Relaxed crystal structures

YCu5S4 (P-3m1), relaxed in r2SCAN+rVV10:
{"group": "P-3m1", "cell": {"a": 3.823, "c": 13.236}, "sites": [["Y", "1a", 0, 0, 0], ["Cu", "1b", 0, 0, 0.5], ["Cu", "2d", "1/3", "2/3", 0.1808], ["Cu", "2d", "1/3", "2/3", 0.3689], ["S", "2c", 0, 0, 0.3387], ["S", "2d", "1/3", "2/3", 0.8769]]}

YCu5S4 (P2/m), relaxed in r2SCAN+rVV10:
{"group": "P2/m", "cell": {"a": 6.711, "b": 3.869, "c": 6.411, "beta": 89.05}, "sites": [["Y", "1a", 0, 0, 0], ["Cu", "1d", 0.5, 0, 0], ["Cu", "2m", 0.3444, 0, 0.6452], ["Cu", "2n", 0.85, 0.5, 0.6282], ["S", "2m", 0.3115, 0, 0.2751], ["S", "2n", 0.8265, 0.5, 0.2489]]}

YCu5S4 (P2/c), relaxed in r2SCAN+rVV10:
{"group": "P2/c", "cell": {"a": 6.433, "b": 7.766, "c": 6.657, "beta": 91.61}, "sites": [["Y", "2e", 0, 0.131, 0.25], ["Cu", "2c", 0, 0.5, 0], ["Cu", "4g", 0.6452, 0.3754, 0.059], ["Cu", "4g", 0.6255, 0.8831, 0.0743], ["S", "4g", 0.2756, 0.3621, 0.0979], ["S", "4g", 0.2493, 0.8779, 0.0932]]}

YCu5S4 (P-1), relaxed in r2SCAN+rVV10:
{"group": "P-1", "cell": {"a": 6.431, "b": 7.785, "c": 6.719, "alpha": 88.98, "beta": 92.49, "gamma": 89.55}, "sites": [["Y", "2i", -0.0215, 0.1405, 0.2579], ["Cu", "2i", 0.2723, 0.6353, 0.1839], ["Cu", "2i", 0.6326, 0.488, 0.1585], ["Cu", "2i", 0.3835, 0.3609, 0.4074], ["Cu", "2i", 0.6002, 0.8458, 0.0903], ["Cu", "2i", 0.3768, 0.8817, 0.4346], ["S", "2i", 0.2354, 0.3633, 0.086], ["S", "2i", 0.7552, 0.3764, 0.4479], ["S", "2i", 0.2462, 0.9089, 0.0876], ["S", "2i", 0.7517, 0.8769, 0.4151]]}

YCu5S4 (Pnma), relaxed in r2SCAN+rVV10:
{"group": "Pnma", "cell": {"a": 13.362, "b": 7.765, "c": 6.444}, "sites": [["Y", "4a", 0, 0, 0], ["Cu", "4c", 0.0759, 0.25, 0.3796], ["Cu", "4c", 0.252, 0.25, 0.2609], ["Cu", "4c", 0.4167, 0.25, 0.8951], ["Cu", "8d", 0.1874, 0.0504, 0.5959], ["S", "4c", 0.0809, 0.25, 0.753], ["S", "4c", 0.419, 0.25, 0.2606], ["S", "8d", 0.1635, 0.5085, 0.253]]}

YCu5S4 (P-31m), relaxed in r2SCAN+rVV10:
{"group": "P-31m", "cell": {"a": 6.688, "c": 12.866}, "sites": [["Y", "1a", 0, 0, 0], ["Y", "2d", "1/3", "2/3", 0.5], ["Cu", "3f", 0.5, 0, 0], ["Cu", "6k", 0.3423, 0, 0.3217], ["Cu", "6k", 0.3446, 0, 0.8136], ["S", "6k", 0.3175, 0, 0.1374], ["S", "6k", 0.3309, 0, 0.6242]]}

YCu5S4 (P21/c), relaxed in r2SCAN+rVV10:
{"group": "P2_1/c", "cell": {"a": 6.717, "b": 6.464, "c": 15.343, "beta": 89.13}, "sites": [["Y", "4e", 0.2514, 0.0002, 0.0666], ["Cu", "4e", 0.1373, 0.5409, 0.2122], ["Cu", "4e", 0.079, 0.605, 0.9302], ["Cu", "4e", 0.49, 0.3986, 0.1904], ["Cu", "4e", 0.4147, 0.3749, 0.9452], ["Cu", "4e", 0.2471, 0.2185, 0.3038], ["S", "4e", 0.0489, 0.2154, 0.1868], ["S", "4e", 0.082, 0.2471, 0.9423], ["S", "4e", 0.4093, 0.7421, 0.1864], ["S", "4e", 0.4165, 0.7537, 0.9382]]}

YCu5S4 (Pna21), relaxed in r2SCAN+rVV10:
{"group": "Pna2_1", "cell": {"a": 6.744, "b": 15.311, "c": 6.446}, "sites": [["Y", "4a", 0.2485, 0.8166, 0], ["Cu", "4a", 0.1388, 0.9602, 0.5347], ["Cu", "4a", 0.9198, 0.816, 0.3831], ["Cu", "4a", 0.4905, 0.9391, 0.3912], ["Cu", "4a", 0.5883, 0.8047, 0.6163], ["Cu", "4a", 0.2546, 0.0491, 0.2108], ["S", "4a", 0.0418, 0.937, 0.2094], ["S", "4a", 0.9122, 0.8119, 0.7508], ["S", "4a", 0.4082, 0.9357, 0.7375], ["S", "4a", 0.5771, 0.8086, 0.2449]]}

YCu5S4 (C2/c), relaxed in r2SCAN+rVV10:
{"group": "C2/c", "cell": {"a": 12.84, "b": 7.742, "c": 6.679, "beta": 90.89}, "sites": [["Y", "4e", 0, 0.1309, 0.25], ["Cu", "4b", 0, 0.5, 0], ["Cu", "8f", 0.8152, 0.377, 0.071], ["Cu", "8f", 0.821, 0.8905, 0.0777], ["S", "8f", 0.1372, 0.3612, 0.0938], ["S", "8f", 0.1242, 0.871, 0.0897]]}

YCu5S4 (P-1), relaxed in r2SCAN+rVV10:
{"group": "P-1", "cell": {"a": 6.688, "b": 6.677, "c": 25.581, "alpha": 90.4, "beta": 89.27, "gamma": 119.99}, "sites": [["Y", "2i", 0.3465, 0.6665, 0.2536], ["Y", "2i", 0.6774, 0.3327, 0.2538], ["Y", "2i", 0.3332, 0.6666, 0.5], ["Cu", "1d", 0.5, 0, 0], ["Cu", "1c", 0, 0.5, 0], ["Cu", "2i", 0.8089, 0.9297, 0.026], ["Cu", "2i", 0.3708, 0.6687, 0.063], ["Cu", "2i", 0.6369, 0.0742, 0.0989], ["Cu", "2i", 0.962, 0.6586, 0.1077], ["Cu", "2i", 0.3214, 0.2969, 0.1027], ["Cu", "2i", 0.3351, 0.0021, 0.1684], ["Cu", "2i", 0.0053, 0.3437, 0.1572], ["Cu", "2i", 0.6114, 0.6736, 0.1456], ["Cu", "2i", 0.6672, 0.0004, 0.3444], ["Cu", "2i", 0.0067, 0.659, 0.3447], ["Cu", "2i", 0.3475, 0.3407, 0.3446], ["Cu", "2i", 0.3444, -0.0005, 0.4091], ["Cu", "2i", 0.0043, 0.3396, 0.4089], ["Cu", "2i", 0.6645, 0.6597, 0.409], ["S", "2i", 0.2752, -0.0418, 0.0665], ["S", "2i", 0.0015, 0.2843, 0.0642], ["S", "2i", 0.656, 0.5757, 0.0588], ["S", "2i", 0.6739, -0.0001, 0.1881], ["S", "2i", 0.0115, 0.6636, 0.194], ["S", "2i", 0.3414, 0.3355, 0.1927], ["S", "2i", 0.3387, -0.0005, 0.316], ["S", "2i", 0.0084, 0.3296, 0.3155], ["S", "2i", 0.6793, 0.6696, 0.3156], ["S", "2i", 0.6724, -0.0003, 0.4379], ["S", "2i", 0.0029, 0.6692, 0.438], ["S", "2i", 0.3336, 0.3305, 0.4379]]}

YCu5S4 (P-1), relaxed in r2SCAN+rVV10:
{"group": "P-1", "cell": {"a": 7.407, "b": 7.755, "c": 6.674, "alpha": 90.2, "beta": 65.06, "gamma": 74.8}, "sites": [["Y", "2i", -0.0003, 0.132, 0.2494], ["Cu", "1c", 0, 0.5, 0], ["Cu", "1g", 0, 0.5, 0.5], ["Cu", "2i", 0.6457, 0.4606, 0.2308], ["Cu", "2i", 0.3647, 0.2822, 0.2557], ["Cu", "2i", 0.6198, 0.9762, 0.2645], ["Cu", "2i", 0.3563, 0.7907, 0.2562], ["S", "2i", 0.275, 0.294, 0.9632], ["S", "2i", 0.7235, 0.4363, 0.5356], ["S", "2i", 0.2542, 0.818, 0.9654], ["S", "2i", 0.7545, 0.9364, 0.5272]]}

YCu5S4 (C2/m), relaxed in r2SCAN+rVV10:
{"group": "C2/m", "cell": {"a": 6.649, "b": 11.516, "c": 25.527, "beta": 95.05}, "sites": [["Y", "4g", 0, 0.167, 0], ["Y", "8j", 0.0419, 0.3332, 0.6243], ["Cu", "4i", 0.115, 0, 0.8463], ["Cu", "4i", 0.1906, 0, 0.0918], ["Cu", "4i", 0.2672, 0, 0.2839], ["Cu", "4i", 0.3514, 0, 0.5323], ["Cu", "4i", 0.4275, 0, 0.7781], ["Cu", "8j", 0.074, 0.1673, 0.2207], ["Cu", "8j", 0.116, 0.3328, 0.845], ["Cu", "8j", 0.1594, 0.1702, 0.4676], ["Cu", "8j", 0.2002, 0.3304, 0.0919], ["Cu", "8j", 0.242, 0.1696, 0.7163], ["S", "4i", 0.1489, 0, 0.9378], ["S", "4i", 0.2288, 0, 0.1878], ["S", "4i", 0.3089, 0, 0.4383], ["S", "4i", 0.3933, 0, 0.6866], ["S", "8j", 0.1029, 0.1656, 0.3127], ["S", "8j", 0.1448, 0.3345, 0.937], ["S", "8j", 0.1856, 0.1648, 0.5617], ["S", "8j", 0.229, 0.3351, 0.1878]]}

YCu5S4 (P-31m), relaxed in r2SCAN+rVV10:
{"group": "P-31m", "cell": {"a": 13.365, "c": 6.435}, "sites": [["Y", "6i", 0.1668, 0.8332, 0], ["Cu", "6i", 0.4044, 0.5956, 0], ["Cu", "6k", 0.1683, 0, 0.6282], ["Cu", "6k", 0.6766, 0, 0.6233], ["Cu", "12l", 0.1643, 0.5029, 0.6439], ["S", "6k", 0.1624, 0, 0.25], ["S", "6k", 0.6679, 0, 0.2497], ["S", "12l", 0.1647, 0.4902, 0.2729]]}

YCu5S4 (Cc), relaxed in r2SCAN+rVV10:
{"group": "Cc", "cell": {"a": 14.55, "b": 3.968, "c": 13.144, "beta": 118.39}, "sites": [["Y", "4a", 0, 0.0458, 0], ["Cu", "4a", 0.1083, 0.4309, 0.2987], ["Cu", "4a", 0.2153, 0.3866, 0.0391], ["Cu", "4a", 0.2744, 0.1206, 0.4558], ["Cu", "4a", 0.2854, 0.4476, 0.2772], ["Cu", "4a", 0.3833, 0.0758, 0.1956], ["S", "4a", 0.1077, 0.0694, 0.8793], ["S", "4a", 0.1218, 0.4598, 0.6348], ["S", "4a", 0.3653, 0.0482, 0.8575], ["S", "4a", 0.3837, 0.4269, 0.614]]}
